Relaxed structures from a DFT study of these cases:
- N on O's site with added H near the interface of amorphous Al2O3 on amorphous InGaZnO4
- N on O's site near the interface of amorphous Al2O3 on amorphous InGaZnO4

They can include metastable forms and reference structures, such as a clean host or a free molecule. Learned potentials proposed many of the starting structures, and made any amorphous part.

A periodic cell (Al52Ga20In20O158Zn20), relaxed in r2SCAN:
270
Lattice="11 0 0 0 11 0 0 0 25.6374" pbc="T T T"
O 7.536 9.521 0.127
O 0.359 10.037 0.253
In 2.499 3.934 0.467
O 5.79 7.118 0.642
Zn 3.421 0.594 0.712
Zn 6.617 0.008 0.824
In 9.41 9.276 0.987
O 5.708 3.163 1.096
Ga 5.623 5.2 1.08
In 3.649 7.54 1.064
O 1.466 7.8 1.114
O 9.185 4.336 1.206
O 3.789 5.411 1.19
In 0.109 6.202 1.254
O 3.438 9.829 1.545
O 10.938 1.201 1.637
O 2.92 2.223 1.639
Zn 10.731 3.096 1.553
Zn 1.55 9.65 1.872
O 0.906 4.491 2.214
O 8.493 7.687 2.195
O 5.909 0.304 2.567
Ga 5.982 2.208 2.619
O 8.878 10.518 2.599
O 9.77 7.143 2.718
O 6.463 5.341 2.808
Zn 8.211 4.321 2.959
O 4.513 7.687 3.019
O 7.713 2.374 3.126
Ga 10.416 0.365 3.186
Ga 2.901 2.073 3.467
O 0.46 9.739 3.478
In 4.354 9.853 3.498
O 1.234 6.802 3.63
In 6.663 7.376 3.621
O 4.683 2.636 3.859
O 2.905 0.33 4.005
Ga 1.441 4.918 3.956
Ga 10.882 7.968 4.057
In 7.492 10.734 4.161
O 1.698 3.043 4.417
Zn 5.18 5.047 4.426
Zn 3.115 7.139 4.358
O 9.332 4.155 4.554
O 3.258 5.21 4.593
O 6.103 9.241 4.56
O 10.212 1.274 4.736
Zn 8.419 2.389 4.99
Zn 1.761 10.135 5.038
O 8.081 7.02 5.097
O 3.224 8.857 5.179
O 6.426 3.975 5.453
O 6.79 1.159 5.635
Ga 5.457 2.416 5.569
Zn 10.952 3.101 5.561
O 0.796 4.996 5.783
O 10.749 8.231 5.819
O 5.325 6.545 5.92
O 8.567 10.218 5.943
In 8.255 5.158 6.034
In 2.666 4.142 6.426
O 3.922 2.314 6.551
In 4.882 8.453 6.578
In 8.776 8.257 6.738
Zn 0.276 6.514 6.816
O 1.029 10.707 6.754
In 10.003 0.483 6.876
O 9.381 2.548 6.872
Zn 2.435 1.085 7.139
O 4.671 10.498 7.143
O 1.241 2.691 7.19
O 9.444 6.31 7.472
In 6.734 10.901 7.451
Zn 5.641 5.496 7.553
O 1.716 7.483 7.619
O 6.938 8.74 7.73
Ga 0.951 9.136 7.838
O 7.385 4.553 7.873
O 4.008 4.483 7.992
O 8.509 0.426 8.446
O 6.061 1.866 8.494
In 8.039 2.646 8.54
Ga 4.385 2.701 8.511
O 10.21 8.982 8.51
O 4.336 8.3 8.716
Ga 4.011 10.206 8.905
O 3.301 1.161 8.958
In 0.28 3.122 8.979
Zn 8.514 5.605 9.097
O 2.142 9.728 9.203
Zn 2.535 7.47 9.349
O -0.001 1.071 9.389
O 5.951 6.13 9.429
O 9.451 3.877 9.653
In 6.299 8.216 9.696
Zn 1.71 0.404 10.03
O 5.562 10.388 10.005
O 1.786 3.949 10.064
Ga 10.066 7.958 10.087
O 8.337 7.178 10.252
In 9.397 0.219 10.429
O 4.577 3.363 10.373
O 0.524 6.936 10.415
Zn 6.017 1.332 10.486
Ga 4.756 5.238 10.476
O 7.924 1.754 10.649
O 3.268 6.409 10.756
Ga 2.919 2.983 11.224
O 9.825 9.391 11.308
O 2.132 1.379 11.616
In 1.261 5.394 11.627
In 9.119 3.059 11.722
O 3.347 9.284 11.84
Zn 7.506 6.39 11.97
Ga 4.204 7.489 12.032
O 5.884 8.44 12
O 5.42 5.901 12.142
Zn 4.983 10.328 12.105
O 5.16 1.243 12.226
O 10.947 3.725 12.253
O 10.067 1.058 12.514
O 8.07 4.656 12.473
O 2.857 4.205 12.564
Ga 0.884 1.246 12.944
Ga 9.793 8.91 13.084
O 8.284 7.777 13.271
Ga 2.256 9.095 13.304
Zn 4.344 4.862 13.503
O 3.205 7.309 13.545
O 0.525 8.252 13.452
Ga 5.923 1.987 13.673
O 0.675 5.579 13.708
O 7.79 2.197 13.761
Ga 6.657 8.482 13.783
O 1.455 10.742 13.854
Al 0.033 3.994 14.046
O 5.852 3.786 14.074
Al 7.697 4.08 14.095
O 6.27 10.234 14.056
O 0.836 2.428 14.325
O 9.497 9.976 14.554
Al 0.65 6.975 14.681
In 9.285 1.08 14.757
O 9.41 3.839 14.85
O 7.419 5.577 15.094
O 3.049 9.235 15.106
O 5.706 7.623 15.247
Al 3.612 7.517 15.337
O 5.312 1.449 15.387
O 4.095 5.695 15.381
O 10.185 7.239 15.61
Al 1.864 10.44 15.59
Al 6.173 10.931 15.659
O 3.028 3.379 15.798
O 1.951 6.785 15.816
Al 5.788 5.716 15.873
Al 8.627 6.495 16.049
Al 9.795 8.989 16.012
Al 1.358 2.497 16.066
O 0.64 4.24 16.106
Al 2.425 5.037 16.076
O 7.817 0.302 16.229
O 2.186 0.971 16.298
Al 4.571 2.763 16.39
O 8.168 8.256 16.355
O 0.418 9.673 16.381
O 10.483 1.87 16.491
Al 9.792 3.584 16.669
O 5.696 4.115 16.822
O 5.511 9.771 16.805
Al 6.492 8.239 16.93
O 8.042 2.812 17.228
O 8.911 5.158 17.214
O 3.951 7.679 17.29
O 6.625 6.408 17.4
Al 7.259 4.327 17.621
O 2.691 10.159 17.738
Al 7.869 1.155 17.77
O 2.505 5.198 17.85
Al 4.161 9.327 17.84
O 4.237 1.913 17.898
Al 2.586 1.029 18.132
O 1.502 2.564 18.057
Al 0.95 9.579 18.09
Al 2.706 6.877 18.294
O 10.279 3.514 18.521
Al 10.846 1.789 18.633
Al 1.135 4.298 18.619
O 1.342 7.935 18.559
O 10.168 9.091 18.606
O 6.456 0.54 18.668
O 6.756 8.526 18.714
O 0.822 0.21 18.841
O 9.277 0.824 18.778
O 0.099 5.731 18.95
Al 7.197 6.815 19.14
O 7.453 4.705 19.343
Al 9.435 5.041 19.252
Al 10.677 7.437 19.296
Al 5.042 1.482 19.43
O 8.924 6.823 19.368
O 4.55 9.347 19.626
Al 9.452 10.309 19.667
Al 6.369 9.972 19.79
O 3.321 0.845 19.887
O 3.47 6.749 19.902
O 1.904 4.234 20.294
O 5.941 6.395 20.327
O 5.893 2.8 20.395
O 0.411 1.933 20.461
O 7.969 10.178 20.537
Al 0.934 0.215 20.724
Al 6.091 4.628 20.717
Al 4.832 7.766 20.708
O 2.003 9.754 20.841
O 5.543 0.328 20.913
O 9.711 4.718 21.029
Al 2.954 5.479 21
O 0.081 7.478 21.022
Al 3.704 10.407 20.971
O 10.405 10.391 21.102
Al 1.321 3.017 21.442
O 6.198 8.752 21.46
O 4.367 4.57 21.604
Al 6.465 1.674 21.71
Al 0.107 5.784 21.841
Al 1.638 8.176 21.767
O 3.626 8.334 21.963
O 1.894 6.336 22.101
Al 7.605 9.528 22.13
O 8.16 2.155 22.161
Al 8.708 3.905 22.22
O 7.13 4.763 22.228
O 2.716 2.411 22.4
O 0.983 0.454 22.548
O 0.594 4.066 22.602
O 3.833 10.911 22.801
Al 4.113 3.356 22.871
Al 10.614 10.222 22.87
O 9.075 9.04 22.994
O 7.041 0.028 23.106
O 5.56 2.323 23.107
Al 2.445 0.888 23.306
O 10.19 6.06 23.317
O 0.755 8.852 23.3
O 5.056 6.473 23.499
Al 6.585 5.753 23.613
Al 4.147 7.919 23.585
Al 8.362 1.222 23.72
Al 9.391 7.481 23.832
Al 5.321 10.778 23.755
O 9.23 3.764 23.93
O 9.893 0.442 24.143
O 7.659 7.098 24.148
Al 10.978 4.233 24.22
O 5.394 9.077 24.228
O 3.99 3.43 24.629
O 2.864 8.091 24.737
O 2.066 0.769 24.976
Al 5.597 2.578 25.012
O 6.617 4.62 25.011
Al 1.093 8.465 25.04
O 7.506 1.978 25.105
O 0.309 2.741 25.247
Al 6.608 8.151 25.16
O 5.165 0.753 25.254
O 1.013 5.238 25.252
O 10.259 7.741 25.378
Al 0.319 0.908 25.462
Ga 8.193 3.703 25.463
